Relaxed structures: I41/amd WB(001) on P41212 TeO2(101)

9 cells of WB(001) on 2 of TeO2(101), with [100] along [10-1]; the film is strained by +1.9% and −4.2% in the plane and +1.1% along its normal. The learned potential PET-MAD placed the film on the substrate, for up to three pairs of terminations. DFT then relaxed up to 6 Å on each side of the interface, with the rest of the substrate held and the rest of the film rigid, and the same atoms of each slab alone.

The interface (54 B, 80 O, 40 Te and 54 W atoms), relaxed in r2SCAN+rVV10:
228
Lattice="0 8.9761 0 -9.5518 0 0 0 0 46.08" pbc="T T F"
O -5.684 0.232 7.044
O -0.908 0.232 7.044
Te -4.819 7.467 7.145
Te -0.043 7.467 7.145
O -8.831 5.413 7.287
O -4.055 5.413 7.287
O -5.524 2.971 7.544
O -0.748 2.971 7.544
Te -6.876 1.696 7.874
Te -2.1 1.696 7.874
O -6.179 6.709 8.223
O -1.404 6.709 8.223
O -8.517 8.15 8.632
O -3.741 8.15 8.632
Te -9.382 4.393 8.768
Te -4.606 4.393 8.768
O -7.988 3.124 9.024
O -3.212 3.124 9.024
O -6.44 1.051 9.612
O -1.664 1.051 9.612
O -7.931 5.573 9.916
O -3.155 5.573 9.916
Te -7.28 7.318 9.906
Te -2.504 7.318 9.906
Te -4.866 1.395 11.056
Te -0.091 1.395 11.056
O -8.893 7.744 11.217
O -4.117 7.744 11.217
O -5.422 3.183 11.268
O -0.646 3.183 11.268
O -5.924 5.796 11.774
O -1.148 5.796 11.774
Te -7.055 4.29 12.077
Te -2.279 4.29 12.077
O -6.008 0.507 12.28
O -1.233 0.507 12.28
O -8.396 1.86 12.7
O -3.62 1.86 12.7
Te -9.443 7.053 12.903
Te -4.667 7.053 12.903
O -8.319 5.567 13.19
O -3.543 5.567 13.19
O -7.82 8.14 13.713
O -3.044 8.14 13.713
O -6.507 3.693 13.779
O -1.731 3.693 13.779
Te -7.273 0.957 13.914
Te -2.497 0.957 13.914
Te -4.885 3.952 15.109
Te -0.109 3.952 15.109
O -8.895 1.215 15.245
O -4.119 1.215 15.245
O -5.432 5.744 15.31
O -0.656 5.744 15.31
O -5.931 8.317 15.833
O -1.155 8.317 15.833
Te -7.055 6.831 16.12
Te -2.279 6.831 16.12
O -6.008 3.049 16.324
O -1.233 3.049 16.324
O -8.396 4.401 16.743
O -3.62 4.401 16.743
Te -9.443 0.618 16.947
Te -4.667 0.618 16.947
O -8.319 8.109 17.234
O -3.543 8.109 17.234
O -7.82 1.705 17.757
O -3.044 1.705 17.757
O -6.507 6.234 17.822
O -1.731 6.234 17.822
Te -7.273 3.498 17.957
Te -2.497 3.498 17.957
Te -4.885 6.493 19.153
Te -0.109 6.493 19.153
O -8.895 3.756 19.288
O -4.119 3.756 19.288
O -5.432 8.285 19.354
O -0.656 8.285 19.354
O -5.931 1.882 19.877
O -1.155 1.882 19.877
Te -7.055 0.396 20.164
Te -2.279 0.396 20.164
O -6.008 5.59 20.367
O -1.233 5.59 20.367
O -8.396 6.942 20.787
O -3.62 6.942 20.787
Te -9.474 3.159 20.98
Te -4.685 3.246 21.01
O -8.323 1.665 21.268
O -3.571 1.711 21.26
O -3.032 4.218 21.817
O -7.909 4.281 21.758
O -6.441 8.85 21.912
O -1.708 8.799 21.878
Te -7.245 6.026 21.998
Te -2.569 6.031 22.081
Te -4.693 0.322 22.864
O -5.304 2.049 23.216
Te -9.486 0.031 23.253
O -0.5 1.806 23.416
O -4.224 6.151 23.4
O -8.753 6.386 23.489
O -6.252 4.538 23.676
Te -7.199 2.915 24.146
O -2.995 0.943 24.291
O -1.502 5.116 24.274
O -5.355 8.562 24.514
Te -2.058 2.596 24.593
O -8.057 0.663 24.662
O -0.825 8.188 24.779
Te -4.667 5.016 24.919
O -8.718 3.937 24.968
Te -9.504 5.66 25.067
Te -2.89 8.113 25.418
Te -7.022 8.2 25.551
O -6.286 2.848 25.791
O -6.077 5.983 25.864
O -3.242 2.952 26.034
O -3.288 6.051 26.016
O -0.883 1.835 26.119
B -1.532 1.386 27.313
B -7.981 1.377 27.725
B -4.772 1.362 27.716
B -7.956 4.373 27.699
B -1.536 7.38 27.719
W -6.382 2.863 27.848
B -4.767 4.377 27.774
B -1.576 4.379 27.763
B -7.971 7.363 27.753
B -4.753 7.42 27.812
W -3.208 2.901 28.004
W -9.54 5.876 28.02
W -6.313 5.868 27.951
W -3.179 5.884 28.042
W -3.116 8.88 27.995
W -9.531 2.892 28.101
W -6.379 8.873 28.06
W -9.519 8.862 28.193
W -1.571 1.424 29.896
W -7.938 1.424 29.99
W -4.758 1.409 29.992
W -7.94 4.376 29.97
W -4.76 4.389 29.987
W -1.578 4.391 29.994
W -7.931 7.372 29.978
W -4.755 7.388 30.014
W -1.589 7.372 29.977
B -9.531 2.905 30.631
B -3.176 2.899 30.645
B -9.533 5.882 30.637
B -6.343 5.884 30.647
B -9.529 8.88 30.633
B -3.171 8.884 30.644
B -6.338 2.896 30.655
B -3.178 5.881 30.666
B -6.347 8.883 30.657
B -9.537 1.402 31.684
B -6.348 1.402 31.715
B -3.159 1.398 31.685
B -9.534 4.395 31.712
B -6.352 4.387 31.709
B -3.165 4.39 31.723
B -9.534 7.377 31.7
B -6.351 7.383 31.716
B -3.163 7.383 31.72
W -7.949 2.894 32.426
W -4.752 2.891 32.428
W -1.568 2.878 32.411
W -7.946 5.886 32.424
W -4.763 5.884 32.43
W -1.567 5.892 32.435
W -7.955 8.877 32.424
W -4.752 8.883 32.439
W -1.564 8.888 32.404
W -9.533 1.397 34.218
W -6.349 1.397 34.218
W -3.165 1.397 34.218
W -9.533 4.388 34.218
W -6.349 4.388 34.218
W -3.165 4.388 34.218
W -9.533 7.381 34.218
W -6.349 7.381 34.218
W -3.165 7.381 34.218
B -7.941 2.893 34.911
B -4.757 2.893 34.911
B -1.573 2.893 34.911
B -7.941 5.885 34.911
B -4.757 5.885 34.911
B -1.573 5.885 34.911
B -7.941 8.877 34.911
B -4.757 8.877 34.911
B -1.573 8.877 34.911
B -9.533 2.892 35.999
B -6.349 2.892 35.999
B -3.165 2.892 35.999
B -9.533 5.884 35.999
B -6.349 5.884 35.999
B -3.165 5.884 35.999
B -9.533 8.876 35.999
B -6.349 8.876 35.999
B -3.165 8.876 35.999
W -7.94 1.395 36.652
W -4.756 1.395 36.652
W -1.572 1.395 36.652
W -7.94 4.387 36.652
W -4.756 4.387 36.652
W -1.572 4.387 36.652
W -7.94 7.379 36.652
W -4.756 7.379 36.652
W -1.572 7.379 36.652
W -9.534 2.89 38.491
W -6.35 2.89 38.491
W -3.166 2.89 38.491
W -9.534 5.882 38.491
W -6.35 5.882 38.491
W -3.166 5.882 38.491
W -9.534 8.874 38.491
W -6.35 8.874 38.491
W -3.166 8.874 38.491
B -7.941 1.396 38.984
B -4.757 1.396 38.984
B -1.573 1.396 38.984
B -7.941 4.388 38.984
B -4.757 4.388 38.984
B -1.573 4.388 38.984
B -7.941 7.38 38.984
B -4.757 7.38 38.984
B -1.573 7.38 38.984

The strained slab of I41/amd WB(001) alone (54 B and 54 W atoms), relaxed in r2SCAN+rVV10:
108
Lattice="0 8.9761 0 -9.5518 0 0 0 0 25.6" pbc="T T F"
B -7.935 1.352 7.149
B -4.751 1.352 7.149
B -1.567 1.352 7.149
B -7.935 4.344 7.149
B -4.751 4.344 7.149
B -1.567 4.344 7.149
B -7.935 7.336 7.149
B -4.751 7.336 7.149
B -1.567 7.336 7.149
W -9.527 2.848 7.62
W -6.343 2.848 7.62
W -3.159 2.848 7.62
W -9.527 5.84 7.62
W -6.343 5.84 7.62
W -3.159 5.84 7.62
W -9.527 8.832 7.62
W -6.343 8.832 7.62
W -3.159 8.832 7.62
W -7.935 1.352 9.459
W -4.751 1.352 9.459
W -1.567 1.352 9.459
W -7.935 4.344 9.459
W -4.751 4.344 9.459
W -1.567 4.344 9.459
W -7.935 7.336 9.459
W -4.751 7.336 9.459
W -1.567 7.336 9.459
B -9.527 2.848 10.136
B -6.343 2.848 10.136
B -3.159 2.848 10.136
B -9.527 5.84 10.136
B -6.343 5.84 10.136
B -3.159 5.84 10.136
B -9.527 8.832 10.136
B -6.343 8.832 10.136
B -3.159 8.832 10.136
B -9.527 1.352 11.197
B -6.343 1.352 11.197
B -3.159 1.352 11.197
B -9.527 4.344 11.197
B -6.343 4.344 11.197
B -3.159 4.344 11.197
B -9.527 7.336 11.197
B -6.343 7.336 11.197
B -3.159 7.336 11.197
W -7.935 2.848 11.898
W -4.751 2.848 11.898
W -1.567 2.848 11.898
W -7.935 5.84 11.898
W -4.751 5.84 11.898
W -1.567 5.84 11.898
W -7.935 8.832 11.898
W -4.751 8.832 11.898
W -1.567 8.832 11.898
W -9.527 1.352 13.697
W -6.343 1.352 13.697
W -3.159 1.352 13.697
W -9.527 4.344 13.697
W -6.343 4.344 13.697
W -3.159 4.344 13.697
W -9.527 7.336 13.697
W -6.343 7.336 13.697
W -3.159 7.336 13.697
B -7.935 2.848 14.39
B -4.751 2.848 14.39
B -1.567 2.848 14.39
B -7.935 5.84 14.39
B -4.751 5.84 14.39
B -1.567 5.84 14.39
B -7.935 8.832 14.39
B -4.751 8.832 14.39
B -1.567 8.832 14.39
B -9.527 2.848 15.478
B -6.343 2.848 15.478
B -3.159 2.848 15.478
B -9.527 5.84 15.478
B -6.343 5.84 15.478
B -3.159 5.84 15.478
B -9.527 8.832 15.478
B -6.343 8.832 15.478
B -3.159 8.832 15.478
W -7.934 1.351 16.131
W -4.75 1.351 16.131
W -1.566 1.351 16.131
W -7.934 4.343 16.131
W -4.75 4.343 16.131
W -1.566 4.343 16.131
W -7.934 7.335 16.131
W -4.75 7.335 16.131
W -1.566 7.335 16.131
W -9.528 2.846 17.97
W -6.344 2.846 17.97
W -3.16 2.846 17.97
W -9.528 5.838 17.97
W -6.344 5.838 17.97
W -3.16 5.838 17.97
W -9.528 8.83 17.97
W -6.344 8.83 17.97
W -3.16 8.83 17.97
B -7.935 1.351 18.463
B -4.751 1.351 18.463
B -1.567 1.351 18.463
B -7.935 4.344 18.463
B -4.751 4.344 18.463
B -1.567 4.344 18.463
B -7.935 7.336 18.463
B -4.751 7.336 18.463
B -1.567 7.336 18.463
